Relaxed structures from a DFT study of these cases:
- MoO2Cl2 adsorbed on a full inhibitor layer of butylphosphonic acid (bound by BuPO3H2 → PC4H10O3* + ½ H2; 5.4 per nm²) on bare W(110)
- the reaction [C4H10O3P]H* + MoO2Cl2 → [C4H10O3P]MoOCl2(OH)* at a full inhibitor layer of butylphosphonic acid (bound by BuPO3H2 → PC4H10O3* + ½ H2; 5.4 per nm²) on bare W(110)
- the reaction MoO2Cl2 → MoO2Cl* + Cl* at a full inhibitor layer of butylphosphonic acid (bound by BuPO3H2 → PC4H10O3* + ½ H2; 5.4 per nm²) on bare W(110)
- the reaction MoO2Cl2 → MoOCl2* + O* at a full inhibitor layer of butylphosphonic acid (bound by BuPO3H2 → PC4H10O3* + ½ H2; 5.4 per nm²) on bare W(110)
- MoO2Cl2 adsorbed on a full inhibitor layer of butylphosphonic acid (bound by BuPO3H2 → PC4H10O3* + ½ H2; 5.4 per nm²), less one molecule per cell, on bare W(110)
- the reaction [C4H9O3P]H* + MoO2Cl2 → [C4H9O3P]MoOCl2(OH)* at a full inhibitor layer of butylphosphonic acid (bound by BuPO3H2 → PC4H10O3* + ½ H2; 5.4 per nm²), less one molecule per cell, on bare W(110)
- the reaction MoO2Cl2 → MoO2Cl2* (between the inhibitors) at a full inhibitor layer of butylphosphonic acid (bound by BuPO3H2 → PC4H10O3* + ½ H2; 5.4 per nm²), less one molecule per cell, on bare W(110)
- the reaction MoO2Cl2 → MoO2Cl* + Cl* at a full inhibitor layer of butylphosphonic acid (bound by BuPO3H2 → PC4H10O3* + ½ H2; 5.4 per nm²), less one molecule per cell, on bare W(110)

They can include metastable forms and reference structures, such as a clean host or a free molecule. Learned potentials proposed many of the starting structures, and made any amorphous part.

A slab (C32Cl2H80MoO26P8W84), relaxed in r2SCAN+rVV10 with the first 42 atoms held:
233
Lattice="12.9382 0 0 -5.9863 11.47 0 0 0 32.5" pbc="T T F"
W 3.862 0.273 6
W 11.586 0.819 6
W 6.373 1.365 6
W 1.159 1.912 6
W 8.883 2.458 6
W 3.669 3.004 6
W -1.545 3.55 6
W 6.179 4.096 6
W 0.965 4.643 6
W 8.69 5.189 6
W 3.476 5.735 6
W -1.738 6.281 6
W 5.986 6.827 6
W 0.772 7.374 6
W 8.497 7.92 6
W 3.283 8.466 6
W -1.931 9.012 6
W 5.793 9.558 6
W 0.579 10.104 6
W -4.635 10.651 6
W 3.09 11.197 6
W 0 0 8.235
W 7.724 0.546 8.235
W 2.51 1.092 8.235
W 10.235 1.639 8.235
W 5.021 2.185 8.235
W -0.193 2.731 8.235
W 7.531 3.277 8.235
W 2.317 3.823 8.235
W 10.042 4.37 8.235
W 4.828 4.916 8.235
W -0.386 5.462 8.235
W 7.338 6.008 8.235
W 2.124 6.554 8.235
W -3.09 7.101 8.235
W 4.635 7.647 8.235
W -0.579 8.193 8.235
W 7.145 8.739 8.235
W 1.931 9.285 8.235
W -3.283 9.832 8.235
W 4.441 10.378 8.235
W -0.772 10.924 8.235
W 6.356 1.388 10.426
W -1.949 9.009 10.426
W 0.543 10.116 10.396
W 3.845 0.292 10.45
W 11.589 0.81 10.529
W 1.155 1.911 10.483
W 8.908 2.465 10.487
W 3.67 3.016 10.472
W -1.533 3.546 10.472
W 6.188 4.102 10.476
W 0.976 4.638 10.482
W 8.705 5.18 10.48
W 3.484 5.743 10.486
W -1.73 6.265 10.465
W 6.001 6.817 10.46
W 0.772 7.369 10.467
W 8.484 7.904 10.452
W 3.291 8.468 10.465
W 5.786 9.548 10.494
W -4.664 10.648 10.48
W 3.083 11.207 10.459
W 7.692 0.537 12.563
W -3.074 7.129 12.636
W -0.617 8.21 12.621
W 1.815 9.299 12.577
W -3.3 9.797 12.562
W -0.796 10.961 12.565
W 2.555 1.068 12.66
W 5.04 2.191 12.683
W -0.103 2.713 12.713
W 7.562 3.275 12.669
W 2.369 3.859 12.656
W 10.057 4.38 12.743
W 4.873 4.87 12.707
W -0.395 5.431 12.666
W 7.393 5.985 12.69
W 2.105 6.628 12.703
W 4.688 7.565 12.678
W 7.14 8.718 12.719
W -5.952 11.418 12.746
W 10.351 1.711 12.768
W 4.444 10.322 12.789
O 9.232 0.362 13.701
O 7.546 2.977 14.728
O -0.568 8.185 14.709
Mo 3.208 8.573 14.677
O -0.984 11.018 14.682
O 2.733 0.826 14.783
O 5.077 2.337 14.811
O 0.286 2.437 14.758
O -0.469 5.702 14.843
O 7.655 5.952 14.773
O -3.077 7.2 14.788
O 7.217 8.701 14.801
O -3.165 9.819 14.837
O 4.409 10.01 14.771
O 10.596 1.933 14.873
O 2.347 3.698 14.913
O 9.891 4.679 14.851
O 5.23 4.875 14.863
O 1.7 6.919 14.948
O 4.799 7.293 14.891
Cl 1.478 10.051 14.946
H -2.853 8.893 15.048
O -5.777 11.184 15.086
P 9.105 5.951 15.274
P 0.166 7.015 15.337
P -2.379 11.163 15.263
H 2.93 4.342 15.413
H 6.127 0.309 15.511
P 6.403 2.412 15.561
P 4.789 6.01 15.746
P 1.149 3.092 15.789
H -0.132 4.772 15.815
P 7.09 9.83 15.815
H 2.576 6.168 15.853
O 6.682 0.941 16.042
H 12.503 0.76 16.114
H 5.026 9.935 16.06
H 10.287 3.836 16.178
O 3.331 5.599 16.239
P 10.658 1.8 16.353
O 0.383 4.208 16.519
O 5.8 9.79 16.701
H 3.537 11.224 16.73
O 12.069 1.316 16.842
H 2.975 2.211 16.931
H -0.377 10.021 16.922
H 8.508 1.126 17.027
O 10.43 3.23 16.968
H -3.742 9.374 17.012
C -2.111 11.253 17.032
H 4.401 0.734 17.148
H 1.558 1.197 17.116
H 6.331 4.262 17.082
C 8.959 5.921 17.066
C 0.104 7.302 17.102
C 9.51 0.741 17.194
C 1.908 2.224 17.155
C 6.562 3.21 17.163
H 8.376 5.014 17.235
H 0.601 8.276 17.152
Cl 3.12 8.58 17.215
C -4.793 9.473 17.245
H 7.652 3.144 17.289
H 6.619 6.088 17.265
C 5.59 6.421 17.296
H 8.302 6.754 17.304
H -0.951 7.476 17.3
H 5.605 7.517 17.267
H 7.795 8.465 17.482
H -1.796 9.184 17.499
H -1.938 5.408 17.64
C -1.246 10.127 17.573
H -3.049 11.351 17.565
H 1.707 6.088 17.908
C -2.809 5.921 18.047
C 0.706 6.417 18.19
H -5.537 11.301 18.186
H 5.972 1.477 18.267
H 0.111 5.516 18.325
H -2.512 6.953 18.265
C 5.91 2.56 18.375
H 4.845 2.813 18.423
C 1.643 2.85 18.529
C -5.053 10.364 18.473
H 2.07 3.858 18.559
H 4.795 4.881 18.62
C 4.886 5.969 18.58
H 3.872 6.374 18.582
C 9.817 0.648 18.693
H 0.565 2.965 18.676
H 10.757 0.106 18.834
H -4.094 10.623 18.919
C -0.763 10.31 19.01
H 9.966 1.652 19.113
H 9.31 4.252 19.094
H 6.054 9.493 19.149
H 2.608 10.399 19.053
H -0.36 11.317 19.126
H 7.752 0.45 19.229
H 0.086 9.642 19.157
C 9.706 5.239 19.347
H 1.46 8.023 19.396
C 2.71 11.413 19.448
H 3.279 1.788 19.461
C 0.797 7.16 19.518
H 7.656 2.656 19.605
C 7.044 9.71 19.557
H 1.711 1.046 19.679
C 2.223 2.008 19.659
C 6.604 2.954 19.675
H 6.696 6.193 19.722
H 6.609 4.042 19.779
H 8.878 5.804 19.794
C 5.641 6.484 19.799
H -0.19 7.551 19.791
H 5.626 7.573 19.768
H 7.501 8.749 19.824
H -1.303 4.473 19.93
H -2.314 9.103 19.945
C -1.795 10.055 20.1
H -2.548 10.843 20.147
H 2.283 5.832 20.338
C -2.106 5.083 20.352
H 12.455 0.074 20.566
H -1.68 6.049 20.632
C 1.321 6.26 20.624
H 0.643 5.428 20.817
C 6.926 10.578 20.801
H 6.031 1.224 20.855
C 5.975 2.314 20.905
H 4.921 2.586 20.999
C 2.084 2.669 21.022
C 2.941 11.38 20.95
H 2.633 3.612 21.067
C 5.072 6.015 21.131
H -1.316 10.012 21.081
H 1.036 2.891 21.241
H 4.967 4.928 21.166
H -5.031 10.775 21.242
H 3.872 10.86 21.191
H 10.486 4.593 21.264
H 4.088 6.449 21.311
H 8.999 0.921 21.363
H 2.129 10.866 21.47
H 1.462 6.804 21.56
H 6.311 10.098 21.565
H 2.46 2.022 21.817
H 6.482 2.628 21.819
H 5.719 6.312 21.959

A slab (C32H80O24P8W84), relaxed in r2SCAN+rVV10 with the first 42 atoms held:
228
Lattice="12.9382 0 0 -5.9863 11.47 0 0 0 30" pbc="T T F"
W 3.862 0.273 6
W 11.586 0.819 6
W 6.373 1.365 6
W 1.159 1.912 6
W 8.883 2.458 6
W 3.669 3.004 6
W -1.545 3.55 6
W 6.179 4.096 6
W 0.965 4.643 6
W 8.69 5.189 6
W 3.476 5.735 6
W -1.738 6.281 6
W 5.986 6.827 6
W 0.772 7.374 6
W 8.497 7.92 6
W 3.283 8.466 6
W -1.931 9.012 6
W 5.793 9.558 6
W 0.579 10.104 6
W -4.635 10.651 6
W 3.09 11.197 6
W 0 0 8.235
W 7.724 0.546 8.235
W 2.51 1.092 8.235
W 10.235 1.639 8.235
W 5.021 2.185 8.235
W -0.193 2.731 8.235
W 7.531 3.277 8.235
W 2.317 3.823 8.235
W 10.042 4.37 8.235
W 4.828 4.916 8.235
W -0.386 5.462 8.235
W 7.338 6.008 8.235
W 2.124 6.554 8.235
W -3.09 7.101 8.235
W 4.635 7.647 8.235
W -0.579 8.193 8.235
W 7.145 8.739 8.235
W 1.931 9.285 8.235
W -3.283 9.832 8.235
W 4.441 10.378 8.235
W -0.772 10.924 8.235
W -1.925 9.019 10.449
W 0.572 10.099 10.447
W 3.852 0.276 10.472
W 11.595 0.836 10.466
W 6.374 1.37 10.476
W 1.15 1.902 10.478
W 8.899 2.472 10.464
W 3.662 3.01 10.481
W -1.553 3.527 10.46
W 6.179 4.105 10.474
W 0.967 4.639 10.478
W 8.688 5.179 10.473
W 3.48 5.741 10.478
W -1.724 6.275 10.454
W 5.98 6.823 10.482
W 0.787 7.394 10.468
W 8.49 7.916 10.459
W 3.282 8.453 10.455
W 5.788 9.556 10.48
W -4.643 10.651 10.469
W 3.09 11.201 10.468
W 7.694 0.556 12.592
W 2.328 3.829 12.644
W -0.392 5.447 12.554
W -3.043 7.117 12.578
W -3.295 9.802 12.637
W 4.435 10.366 12.568
W -0.794 10.925 12.645
W 2.525 1.054 12.687
W 10.229 1.643 12.697
W 5.016 2.205 12.673
W -0.204 2.711 12.703
W 7.549 3.286 12.674
W 10.05 4.367 12.692
W 4.843 4.928 12.716
W 7.385 5.997 12.685
W 2.084 6.576 12.667
W 4.618 7.642 12.698
W -0.561 8.19 12.683
W 7.139 8.717 12.69
W 1.944 9.33 12.664
W 6.948 11.464 12.689
O 1.899 9.326 14.74
O 9.931 1.291 14.765
O 5.068 2.299 14.813
O -0.076 2.694 14.849
O 7.492 3.207 14.776
O 5.039 5.026 14.802
O 7.676 6.013 14.81
O -2.995 7.189 14.847
O -0.393 8.174 14.85
O 7.189 8.763 14.828
O -3.232 9.786 14.8
O -0.997 10.953 14.763
O 6.89 11.307 14.828
O 2.758 0.846 14.884
O 9.942 4.714 14.872
O 1.701 6.786 14.903
O 4.596 7.501 14.885
O 2.353 3.534 15.032
H 2.847 2.67 15.077
H -3.238 8.14 15.063
H 6.269 0.177 15.224
P 9.096 5.913 15.315
P 1.064 8.176 15.297
P -2.461 11.035 15.265
O 7.036 0.822 15.374
P 6.46 2.305 15.42
H 0.895 5.659 15.437
H 4.763 8.908 15.45
P 6.63 9.976 15.545
P 0.898 3.447 15.701
P 4.731 6.204 15.702
H 12.149 0.886 15.849
O 5.076 9.815 15.781
H 9.928 3.6 15.94
H 2.653 6.245 15.881
O 0.468 4.904 15.984
P 10.129 1.465 16.235
O 3.403 5.961 16.498
O 11.59 1.104 16.655
O 9.872 2.934 16.707
H 2.876 11.02 16.739
H 6.633 5.572 16.889
H 6.43 7.29 16.932
H -1.418 8.967 16.857
H 1.486 1.647 17.037
H -4.5 10.068 16.988
C 6.389 2.84 17.143
H 5.827 3.775 17.108
C 9.102 5.919 17.105
C 5.897 6.348 17.066
C 1.334 8.416 17.071
H 2.389 8.718 17.073
C -2.266 10.93 17.059
C 7.376 10.214 17.163
H 4.628 0.024 17.26
C 9.113 0.453 17.298
C 1.081 2.637 17.275
H -1.832 5.106 17.288
H 0.775 9.322 17.332
H 7.424 3.094 17.399
H 8.49 5.057 17.39
H 8.558 6.806 17.44
H -5.702 11.275 17.366
H 8.182 0.992 17.456
H 0.06 2.468 17.625
H -3.012 8.952 17.562
C -2.061 9.498 17.565
H -3.079 11.444 17.577
C -2.485 5.813 17.804
H 1.684 6.427 17.814
H -1.978 6.781 17.767
H 4.717 1.831 18.05
H 2.919 3.525 18.029
H 6.221 0.922 18.133
C 1.16 7.329 18.125
C 5.795 1.93 18.209
H 0.111 7.05 18.241
H 5.893 9.08 18.288
C 1.895 3.326 18.364
C 6.926 9.429 18.392
H 4.628 5.354 18.506
C 5.301 6.217 18.47
H 7.545 8.533 18.501
H 4.451 10.745 18.507
C 9.764 0.124 18.643
H 1.453 4.301 18.588
H 4.667 7.083 18.691
H 10.384 0.956 18.998
C -1.457 9.446 18.967
H -0.547 10.058 18.986
H 9.754 4.383 19.225
C -2.694 5.364 19.247
H 2.709 8.301 19.233
H -1.137 8.422 19.176
H 6.966 5.17 19.339
H 1.999 10.573 19.28
H 2.474 1.541 19.407
H -0.67 4.651 19.538
H 7.059 6.902 19.518
C 1.758 7.8 19.453
C 1.896 2.45 19.617
C 6.034 2.46 19.617
C 6.364 6.06 19.552
H 6.32 11.091 19.602
H 5.534 3.427 19.718
H 9.544 6.046 19.745
C 7.05 10.278 19.656
H -4.908 10.761 19.665
C 2.725 11.279 19.698
H 0.872 2.11 19.809
H 7.104 2.661 19.751
H 8.155 0.725 19.915
H 1.118 8.567 19.904
H -2.737 10.918 19.929
C -1.406 5.279 20.048
H 2.705 5.948 20.03
H -3.275 9.247 20.114
C -2.394 9.892 20.076
H -0.962 6.269 20.174
C 2.02 6.686 20.452
H 6.052 0.544 20.636
H 4.473 1.318 20.592
C 5.541 1.508 20.698
H 3.432 3.552 20.685
H 1.102 6.165 20.729
H 3.804 9.759 20.797
C 2.436 3.139 20.86
C 5.769 5.959 20.949
H 5.889 8.975 20.939
C 6.854 9.486 20.938
H -1.574 4.863 21.043
H 5.11 5.093 21.043
C 3.309 10.715 20.983
H 7.625 8.72 21.055
H -1.906 9.849 21.052
H 1.787 3.964 21.158
H 5.169 6.842 21.184
H 2.471 7.072 21.369
H 4.054 11.393 21.408
H 5.709 1.914 21.697
H 2.507 2.447 21.7
H 6.546 5.87 21.711
H 2.538 10.548 21.738
H 6.888 10.13 21.819

A slab (C32Cl2H80MoO26P8W84), relaxed in r2SCAN+rVV10 with the first 42 atoms held:
233
Lattice="12.9382 0 0 -5.9863 11.47 0 0 0 32.5" pbc="T T F"
W 3.862 0.273 6
W 11.586 0.819 6
W 6.373 1.365 6
W 1.159 1.912 6
W 8.883 2.458 6
W 3.669 3.004 6
W -1.545 3.55 6
W 6.179 4.096 6
W 0.965 4.643 6
W 8.69 5.189 6
W 3.476 5.735 6
W -1.738 6.281 6
W 5.986 6.827 6
W 0.772 7.374 6
W 8.497 7.92 6
W 3.283 8.466 6
W -1.931 9.012 6
W 5.793 9.558 6
W 0.579 10.104 6
W -4.635 10.651 6
W 3.09 11.197 6
W 0 0 8.235
W 7.724 0.546 8.235
W 2.51 1.092 8.235
W 10.235 1.639 8.235
W 5.021 2.185 8.235
W -0.193 2.731 8.235
W 7.531 3.277 8.235
W 2.317 3.823 8.235
W 10.042 4.37 8.235
W 4.828 4.916 8.235
W -0.386 5.462 8.235
W 7.338 6.008 8.235
W 2.124 6.554 8.235
W -3.09 7.101 8.235
W 4.635 7.647 8.235
W -0.579 8.193 8.235
W 7.145 8.739 8.235
W 1.931 9.285 8.235
W -3.283 9.832 8.235
W 4.441 10.378 8.235
W -0.772 10.924 8.235
W -1.93 9.009 10.447
W 3.857 0.279 10.457
W 11.597 0.834 10.476
W 6.38 1.376 10.473
W 1.15 1.897 10.478
W 8.907 2.468 10.477
W 3.664 3.013 10.471
W -1.551 3.515 10.465
W 6.18 4.114 10.463
W 0.966 4.636 10.475
W 8.695 5.183 10.476
W 3.478 5.744 10.471
W -1.728 6.267 10.461
W 5.975 6.828 10.471
W 0.782 7.394 10.465
W 8.488 7.905 10.452
W 3.277 8.459 10.454
W 5.784 9.561 10.474
W 0.577 10.106 10.452
W -4.646 10.647 10.465
W 3.097 11.211 10.48
W 7.687 0.578 12.64
W 5.014 2.211 12.647
W 7.55 3.303 12.648
W 2.34 3.833 12.634
W -0.388 5.433 12.555
W -3.047 7.128 12.644
W -3.29 9.799 12.584
W 4.434 10.386 12.578
W -0.795 10.921 12.616
W 2.537 1.046 12.666
W -0.186 2.685 12.706
W 10.06 4.37 12.734
W 4.847 4.937 12.71
W 7.385 5.995 12.703
W 2.078 6.582 12.657
W 4.603 7.652 12.691
W -0.576 8.183 12.681
W 7.133 8.704 12.672
W 1.937 9.34 12.666
W 6.959 11.442 12.712
W 10.227 1.644 12.803
O 7.501 3.233 14.692
O 7.685 5.937 14.738
O 7.235 8.689 14.731
O 1.855 9.309 14.727
O 2.766 0.808 14.813
O 5.092 2.282 14.82
O 0.031 2.614 14.817
O 9.949 4.664 14.758
O 5.058 5.051 14.791
O 1.673 6.777 14.847
O -3.07 7.174 14.772
O -0.421 8.165 14.826
O -0.951 10.931 14.755
O 6.998 11.207 14.836
O 9.986 1.634 14.879
O 2.382 3.644 14.919
O 4.525 7.507 14.852
O -3.196 9.801 14.889
H 6.422 0.142 15.104
O 7.151 0.828 15.061
H 3.098 3.006 15.128
H -2.918 8.862 15.108
P 9.142 5.89 15.254
P 1.034 8.153 15.298
P -2.367 11.12 15.301
P 6.522 2.293 15.354
H 0.877 5.634 15.367
H 4.854 8.85 15.469
P 6.752 9.872 15.558
P 0.955 3.434 15.667
P 4.685 6.22 15.689
H 12.164 0.769 15.798
H 2.601 6.185 15.837
O 5.216 9.719 15.846
O 0.413 4.868 15.851
H 3.061 10.746 16.182
P 10.161 1.372 16.37
O 3.352 5.897 16.441
O 11.659 0.973 16.627
H 6.554 7.179 16.751
H 1.987 1.828 16.921
H 6.562 3.878 16.889
C 9.124 0.026 16.967
C 9.081 5.794 17.038
H -4.43 10.457 16.96
H 8.127 0.446 17.091
H 4.663 0.471 17.136
C 6.595 2.799 17.07
H -1.485 4.222 17.1
C 5.77 6.499 17.083
C 1.324 8.337 17.062
H 2.407 8.516 17.07
H -1.356 9.24 17.104
C 7.635 9.831 17.123
C -2.162 11.247 17.065
C 1.287 2.62 17.206
H 8.01 8.804 17.201
O 9.902 2.555 17.307
H 9.262 4.744 17.281
H 6.25 5.544 17.293
H 8.057 6.001 17.33
H 0.88 9.302 17.323
H 7.615 2.614 17.424
H 2.976 0.287 17.522
H 0.354 2.112 17.462
H -3.098 7.741 17.481
H -1.898 6.474 17.642
H 4.563 2.409 17.713
H 1.387 6.302 17.777
C -2.943 6.721 17.828
C -1.816 9.953 17.796
O -1.203 4.301 18.024
C 5.569 2.446 18.142
C 1 7.269 18.099
H 2.694 3.978 18.168
H -0.079 7.136 18.206
H 4.641 7.97 18.2
H -2.736 9.492 18.151
H 3.86 9.867 18.183
C 3.618 10.925 18.314
H 6.59 11.266 18.346
C 1.784 3.417 18.41
C 5.066 6.973 18.357
C 6.958 10.246 18.424
H 5.789 1.455 18.546
H 4.22 6.316 18.563
H 6.087 9.615 18.609
H -0.004 10.738 18.589
H 4.546 11.393 18.628
H 1.017 4.141 18.684
C -0.875 10.195 18.966
Mo 10.867 3.027 19.156
H 6.529 4.037 19.219
H 4.783 4.189 19.153
H 2.925 1.855 19.33
C 5.599 3.471 19.291
C -3.268 6.601 19.313
H 2.644 7.996 19.281
H -0.509 9.231 19.315
H 1.769 10.399 19.263
H 8.183 0.625 19.419
O 11.725 1.617 19.418
H -4.197 10.874 19.434
C 2.602 11.079 19.438
H 8.639 6.927 19.47
C 1.63 7.621 19.451
H 6.71 7.801 19.479
H 1.198 1.737 19.599
C 2.032 2.444 19.563
H 9.676 5.546 19.593
H 6.591 6.062 19.566
C 5.996 6.98 19.565
H -4.54 9.168 19.62
C -5.011 10.158 19.596
H 4.105 0.444 19.831
H 1.091 8.447 19.92
H 2.336 5.667 20.012
Cl 8.752 3.052 20.117
H -1.308 7.065 20.107
H -2.434 8.432 20.116
C -1.462 10.958 20.14
C -2.349 7.355 20.254
C 1.676 6.442 20.402
H 0.692 5.989 20.536
H -2.256 10.397 20.634
C 5.529 2.859 20.681
H 6.353 2.16 20.83
H 4.598 2.323 20.848
C 3.2 10.804 20.809
C 2.172 3.088 20.934
C 5.244 7.078 20.883
H 4.604 7.963 20.914
H 3.609 9.791 20.86
C 7.264 10.444 20.935
H -0.691 11.169 20.884
H 6.824 11.442 20.947
H 9.998 0.031 21.026
H 2.986 3.813 20.967
Cl -1.292 4.231 21.002
H 4.601 6.206 21.026
H 6.462 9.728 21.133
H 1.25 3.599 21.208
H -2.6 7.133 21.293
H 5.61 3.631 21.449
H 2.051 6.734 21.385
H 2.454 10.899 21.6
H 2.373 2.329 21.694
H 5.931 7.132 21.729
H -4.957 10.373 21.756

A slab (C32Cl2H80MoO26P8W84), relaxed in r2SCAN+rVV10 with the first 42 atoms held:
233
Lattice="12.9382 0 0 -5.9863 11.47 0 0 0 32.5" pbc="T T F"
W 3.862 0.273 6
W 11.586 0.819 6
W 6.373 1.365 6
W 1.159 1.912 6
W 8.883 2.458 6
W 3.669 3.004 6
W -1.545 3.55 6
W 6.179 4.096 6
W 0.965 4.643 6
W 8.69 5.189 6
W 3.476 5.735 6
W -1.738 6.281 6
W 5.986 6.827 6
W 0.772 7.374 6
W 8.497 7.92 6
W 3.283 8.466 6
W -1.931 9.012 6
W 5.793 9.558 6
W 0.579 10.104 6
W -4.635 10.651 6
W 3.09 11.197 6
W 0 0 8.235
W 7.724 0.546 8.235
W 2.51 1.092 8.235
W 10.235 1.639 8.235
W 5.021 2.185 8.235
W -0.193 2.731 8.235
W 7.531 3.277 8.235
W 2.317 3.823 8.235
W 10.042 4.37 8.235
W 4.828 4.916 8.235
W -0.386 5.462 8.235
W 7.338 6.008 8.235
W 2.124 6.554 8.235
W -3.09 7.101 8.235
W 4.635 7.647 8.235
W -0.579 8.193 8.235
W 7.145 8.739 8.235
W 1.931 9.285 8.235
W -3.283 9.832 8.235
W 4.441 10.378 8.235
W -0.772 10.924 8.235
W -1.93 9.009 10.448
W 3.858 0.279 10.459
W 11.595 0.834 10.473
W 6.381 1.375 10.475
W 1.153 1.898 10.475
W 8.907 2.468 10.476
W 3.666 3.013 10.471
W -1.551 3.515 10.462
W 6.179 4.113 10.464
W 0.966 4.637 10.473
W 8.694 5.183 10.475
W 3.477 5.744 10.472
W -1.729 6.268 10.461
W 5.973 6.828 10.471
W 0.782 7.394 10.465
W 8.488 7.904 10.452
W 3.276 8.46 10.457
W 5.782 9.56 10.474
W 0.577 10.105 10.454
W -4.644 10.646 10.461
W 3.097 11.211 10.483
W 7.692 0.577 12.642
W 7.55 3.301 12.648
W 2.342 3.833 12.631
W -0.391 5.434 12.551
W -3.051 7.128 12.649
W -3.292 9.797 12.585
W 4.433 10.386 12.584
W -0.793 10.92 12.62
W 2.541 1.044 12.669
W 5.016 2.208 12.65
W -0.179 2.687 12.698
W 10.057 4.372 12.729
W 4.847 4.939 12.715
W 7.379 5.997 12.702
W 2.074 6.581 12.657
W 4.599 7.649 12.692
W -0.58 8.183 12.68
W 7.129 8.702 12.667
W 1.937 9.337 12.673
W 6.963 11.446 12.692
W 10.235 1.648 12.805
O 7.504 3.23 14.694
O 9.93 4.662 14.736
O 7.669 5.943 14.736
O 7.2 8.7 14.737
O 1.855 9.291 14.74
O 2.769 0.793 14.825
O 5.093 2.282 14.822
O 0.05 2.592 14.809
O 5.061 5.061 14.804
O -3.08 7.166 14.793
O -0.438 8.165 14.819
O -0.955 10.922 14.757
O 6.997 11.22 14.781
O 10.064 1.675 14.891
O 2.389 3.651 14.91
O 1.635 6.755 14.851
O 4.528 7.514 14.854
O -3.206 9.791 14.895
H 6.418 0.142 15.12
O 7.15 0.826 15.09
H 3.132 3.048 15.13
H -2.941 8.848 15.114
P 9.124 5.881 15.257
P 1.014 8.142 15.299
P -2.369 11.101 15.314
P 6.523 2.293 15.356
H 0.842 5.608 15.404
H 4.804 8.887 15.429
P 6.701 9.905 15.521
P 0.974 3.406 15.664
P 4.678 6.232 15.699
H 12.23 0.773 15.777
H 2.585 6.194 15.806
O 5.148 9.786 15.75
O 0.406 4.827 15.893
H 2.945 10.975 16.325
P 10.281 1.471 16.386
O 3.332 5.908 16.423
O 11.727 0.905 16.621
H 2.034 1.796 16.875
H 6.319 3.891 16.855
H 6.5 7.235 16.86
C 9.067 5.698 17.036
H -4.656 10.753 16.996
C 9.133 0.268 17.078
C 6.572 2.845 17.057
C 5.73 6.509 17.131
C 1.263 8.314 17.068
H 2.341 8.521 17.116
H 8.134 9.011 17.109
H -1.445 9.147 17.127
C 7.56 9.942 17.099
C -2.149 11.195 17.083
H 4.73 0.349 17.164
H 8.202 0.81 17.241
C 1.337 2.581 17.185
H 9.472 4.703 17.218
O 10.214 2.728 17.256
H -1.209 4.534 17.348
H 6.249 5.57 17.313
H 8.019 5.652 17.316
H 0.78 9.261 17.324
H 7.625 2.857 17.36
H 3.03 0.288 17.549
H 0.415 2.064 17.464
H -3.524 7.731 17.621
H 1.337 6.265 17.74
H -2.097 6.724 17.701
H 4.664 2.212 17.836
C -1.903 9.874 17.807
C -3.171 6.737 17.897
H 2.743 3.968 18.106
H -0.156 7.062 18.141
C 0.923 7.217 18.072
H -2.861 9.455 18.11
C 5.689 2.344 18.19
H 4.132 10.2 18.208
O -1.124 4.572 18.312
H 4.492 7.86 18.296
C 1.86 3.379 18.378
C 4.968 6.879 18.409
C 6.803 10.113 18.408
C 3.61 11.136 18.411
H 6.285 11.067 18.404
H 6.045 1.37 18.541
H 6.042 9.338 18.506
H 4.15 6.17 18.551
H 1.086 4.081 18.685
H -0.092 10.545 18.722
H 10.324 0.309 18.903
C -1.016 10.05 19.032
H 1.842 10.084 19.01
Mo 11.013 3.081 19.208
H 4.886 4.068 19.209
H 3.131 1.918 19.297
H 6.631 3.911 19.308
H 2.525 7.894 19.336
O 12.02 1.754 19.351
C 5.699 3.346 19.355
C 9.489 6.477 19.374
H -0.733 9.062 19.389
C 2.474 10.884 19.39
H 7.838 0.312 19.457
H 1.418 1.62 19.516
C 2.178 2.406 19.516
C 1.499 7.534 19.455
H -4.422 10.841 19.464
H 9.571 5.407 19.574
H 6.468 5.951 19.624
H 8.446 6.723 19.582
C 5.856 6.856 19.647
H 6.557 7.693 19.624
H -4.658 9.112 19.622
C -5.19 10.071 19.6
H 4.03 0.352 19.864
H 0.953 8.359 19.916
Cl 8.847 2.718 19.979
H 2.178 5.573 20.016
H -1.498 6.971 20.154
H -2.665 8.302 20.237
C -1.627 10.834 20.181
C -2.545 7.224 20.335
H 0.502 5.875 20.445
C 1.49 6.334 20.381
H -2.49 10.322 20.608
C 5.601 2.717 20.737
H 3.663 9.672 20.733
C 2.983 10.526 20.776
H 6.42 2.014 20.894
H 4.665 2.182 20.882
C 2.215 3.027 20.904
C 5.061 6.875 20.944
C 7.033 10.302 20.923
H 6.54 11.275 20.928
H 2.987 3.794 20.991
H 4.427 5.989 21.023
H 4.408 7.747 21.006
H -0.895 10.977 20.978
H 1.254 3.481 21.146
H 6.268 9.54 21.095
Cl -1.435 4.123 21.237
H 3.533 11.364 21.211
H 1.803 6.605 21.392
H -2.769 6.953 21.367
H 5.67 3.481 21.514
H 2.167 10.267 21.455
H 2.424 2.265 21.658
H 5.723 6.892 21.812
H -5.21 10.267 21.763
